Relaxed structures: Im-3m Li(110) on Pmn21 TaIrTe4(001)

17 cells of Li(110) on 3 of TaIrTe4(001), with [3-3-5] along [100]; the film is strained by +0.8% and −1.8% in the plane and +0.1% along its normal. The learned potential PET-MAD placed the film on the substrate, for up to three pairs of terminations. DFT then relaxed up to 6 Å on each side of the interface, with the rest of the substrate held and the rest of the film rigid, and the same atoms of each slab alone.

The interface (Ir12Li85Ta12Te48), relaxed in r2SCAN+rVV10:
157
Lattice="-11.4514 0 0 -3.8171 -12.5387 0 0 0 35.84" pbc="T T F"
Te -13.358 -10.31 6.824
Te -9.541 -10.31 6.824
Te -5.724 -10.31 6.824
Te -9.545 -3.87 6.84
Te -5.728 -3.87 6.84
Te -1.911 -3.87 6.84
Te -11.449 -7.126 7.282
Te -7.632 -7.126 7.282
Te -3.815 -7.126 7.282
Te -11.451 -0.829 7.404
Te -7.634 -0.829 7.404
Te -3.817 -0.829 7.404
Ta -11.449 -9.689 8.709
Ta -7.631 -9.689 8.709
Ta -3.814 -9.689 8.709
Ir -11.454 -3.202 8.661
Ir -7.636 -3.202 8.661
Ir -3.819 -3.202 8.661
Ir -13.358 -12.13 8.809
Ir -9.541 -12.13 8.809
Ir -5.724 -12.13 8.809
Ta -9.537 -5.644 8.81
Ta -5.72 -5.644 8.81
Ta -1.903 -5.644 8.81
Te -9.546 -1.971 10.03
Te -5.728 -1.971 10.03
Te -1.911 -1.971 10.03
Te -13.358 -8.204 10.213
Te -9.541 -8.204 10.213
Te -5.724 -8.204 10.213
Te -11.449 -11.502 10.637
Te -7.632 -11.502 10.637
Te -3.815 -11.502 10.637
Te -11.447 -5.001 10.687
Te -7.63 -5.001 10.687
Te -3.812 -5.001 10.687
Te -7.636 -8.712 13.425
Te -11.498 -8.775 13.495
Te -3.759 -8.739 13.48
Te -11.394 -2.397 13.477
Te -7.692 -2.283 13.471
Te -3.832 -2.532 13.707
Te -5.757 -11.962 13.979
Te -9.512 -11.94 14.011
Te -13.349 -11.811 14.072
Te -9.449 -5.668 14.15
Te -1.826 -5.735 14.223
Te -5.87 -5.627 14.168
Ir -9.518 -9.455 15.115
Ir -5.731 -9.462 15.075
Ir -13.363 -9.437 15.357
Ta -1.712 -3.062 15.437
Ta -9.498 -3.03 15.42
Ir -11.447 -0.535 15.413
Ta -5.985 -3.005 15.452
Ir -7.632 -0.488 15.48
Ir -3.806 -0.539 15.491
Ta -4.034 -7.132 15.609
Ta -11.142 -7.26 15.686
Ta -7.679 -7.337 15.796
Te -3.927 -10.658 16.592
Te -7.61 -10.558 16.573
Te -11.361 -10.603 16.662
Te -11.353 -4.589 16.9
Te -3.873 -4.419 16.864
Te -7.679 -4.539 16.991
Te -9.574 -1.102 17.341
Te -13.356 -7.583 17.422
Te -1.867 -1.173 17.378
Te -5.718 -1.14 17.409
Te -5.696 -7.495 17.863
Te -9.477 -7.518 18.114
Li -13.583 -10.198 18.62
Li -1.787 -3.886 18.636
Li -9.871 -3.437 18.854
Li -11.239 -12.31 19.005
Li -7.566 -9.195 19.033
Li -7.924 -12.116 19.092
Li -4.939 -11.264 19.158
Li -7.133 -2.907 19.203
Li -4.225 -2.703 19.175
Li -10.825 -9.498 19.329
Li -11.262 -5.952 19.297
Li -7.514 -5.918 19.349
Li -4.328 -5.578 19.358
Li -10.048 -0.623 19.879
Li -1.577 -1.378 19.985
Li -4.878 -8.463 20.077
Li -13.462 -7.67 20.063
Li -9.334 -7.691 21.246
Li -5.829 -1.181 21.569
Li -12.273 -11.448 21.748
Li -9.33 -10.718 21.8
Li -6.433 -10.293 21.806
Li -3.038 -3.581 21.765
Li -11.466 -2.843 21.811
Li -3.325 -9.629 21.947
Li -9.014 -4.829 21.881
Li -6.003 -4.213 21.862
Li -8.588 -1.964 21.906
Li -6.461 -7.195 22.028
Li -12.103 -5.678 21.978
Li -3.091 -0.578 22.041
Li -3.943 -12.373 22.064
Li -11.946 -8.623 22.124
Li -3.524 -6.545 22.132
Li -8.078 -11.984 24.362
Li -5.159 -11.246 24.362
Li -13.692 -10.509 24.362
Li -10.773 -9.771 24.362
Li -7.854 -9.034 24.362
Li -4.935 -8.296 24.362
Li -13.467 -7.558 24.362
Li -10.548 -6.821 24.362
Li -7.629 -6.083 24.362
Li -4.71 -5.346 24.362
Li -1.791 -4.608 24.362
Li -10.324 -3.871 24.362
Li -7.405 -3.133 24.362
Li -4.486 -2.396 24.362
Li -1.567 -1.658 24.362
Li -10.099 -0.92 24.362
Li -7.18 -0.183 24.362
Li -3.814 -12.353 26.777
Li -12.346 -11.615 26.777
Li -9.427 -10.878 26.777
Li -6.508 -10.14 26.777
Li -3.589 -9.403 26.777
Li -12.122 -8.665 26.777
Li -9.203 -7.927 26.777
Li -6.284 -7.19 26.777
Li -3.365 -6.452 26.777
Li -11.897 -5.715 26.777
Li -8.978 -4.977 26.777
Li -6.059 -4.24 26.777
Li -3.14 -3.502 26.777
Li -11.673 -2.764 26.777
Li -8.754 -2.027 26.777
Li -5.835 -1.289 26.777
Li -2.916 -0.552 26.777
Li -8.081 -11.976 29.138
Li -5.162 -11.239 29.138
Li -13.694 -10.501 29.138
Li -10.775 -9.764 29.138
Li -7.856 -9.026 29.138
Li -4.937 -8.289 29.138
Li -13.47 -7.551 29.138
Li -10.551 -6.813 29.138
Li -7.632 -6.076 29.138
Li -4.713 -5.338 29.138
Li -1.794 -4.601 29.138
Li -10.326 -3.863 29.138
Li -7.407 -3.126 29.138
Li -4.488 -2.388 29.138
Li -1.569 -1.65 29.138
Li -10.102 -0.913 29.138
Li -7.183 -0.175 29.138

The strained slab of Im-3m Li(110) alone (Li85), relaxed in r2SCAN+rVV10:
85
Lattice="-11.4514 0 0 -3.8171 -12.5387 0 0 0 23.04" pbc="T T F"
Li -8.055 -11.951 6.747
Li -5.136 -11.213 6.747
Li -13.668 -10.475 6.747
Li -10.749 -9.738 6.747
Li -7.83 -9 6.747
Li -4.911 -8.263 6.747
Li -13.443 -7.525 6.747
Li -10.524 -6.788 6.747
Li -7.606 -6.05 6.747
Li -4.686 -5.312 6.747
Li -1.768 -4.575 6.747
Li -10.3 -3.837 6.747
Li -7.381 -3.1 6.747
Li -4.462 -2.362 6.747
Li -1.543 -1.625 6.747
Li -10.075 -0.887 6.747
Li -7.156 -0.149 6.747
Li -3.786 -12.325 9.106
Li -12.319 -11.588 9.106
Li -9.399 -10.85 9.106
Li -6.481 -10.113 9.106
Li -3.562 -9.375 9.106
Li -12.094 -8.637 9.106
Li -9.175 -7.9 9.106
Li -6.256 -7.162 9.106
Li -3.337 -6.425 9.106
Li -11.869 -5.687 9.106
Li -8.95 -4.949 9.106
Li -6.031 -4.212 9.106
Li -3.113 -3.474 9.106
Li -11.645 -2.737 9.106
Li -8.726 -1.999 9.106
Li -5.807 -1.262 9.106
Li -2.888 -0.524 9.106
Li -8.052 -11.959 11.517
Li -5.133 -11.221 11.517
Li -13.665 -10.484 11.517
Li -10.746 -9.746 11.517
Li -7.827 -9.009 11.517
Li -4.908 -8.271 11.517
Li -13.441 -7.533 11.517
Li -10.522 -6.796 11.517
Li -7.603 -6.058 11.517
Li -4.684 -5.321 11.517
Li -1.765 -4.583 11.517
Li -10.297 -3.846 11.517
Li -7.378 -3.108 11.517
Li -4.459 -2.37 11.517
Li -1.54 -1.633 11.517
Li -10.072 -0.895 11.517
Li -7.154 -0.158 11.517
Li -3.787 -12.328 13.932
Li -12.32 -11.59 13.932
Li -9.401 -10.853 13.932
Li -6.482 -10.115 13.932
Li -3.563 -9.378 13.932
Li -12.095 -8.64 13.932
Li -9.176 -7.902 13.932
Li -6.257 -7.165 13.932
Li -3.338 -6.427 13.932
Li -11.871 -5.69 13.932
Li -8.952 -4.952 13.932
Li -6.033 -4.215 13.932
Li -3.114 -3.477 13.932
Li -11.646 -2.739 13.932
Li -8.727 -2.002 13.932
Li -5.808 -1.264 13.932
Li -2.889 -0.527 13.932
Li -8.054 -11.951 16.293
Li -5.135 -11.214 16.293
Li -13.668 -10.476 16.293
Li -10.749 -9.739 16.293
Li -7.83 -9.001 16.293
Li -4.911 -8.264 16.293
Li -13.443 -7.526 16.293
Li -10.524 -6.788 16.293
Li -7.605 -6.051 16.293
Li -4.686 -5.313 16.293
Li -1.767 -4.576 16.293
Li -10.3 -3.838 16.293
Li -7.381 -3.101 16.293
Li -4.462 -2.363 16.293
Li -1.543 -1.625 16.293
Li -10.075 -0.888 16.293
Li -7.156 -0.15 16.293
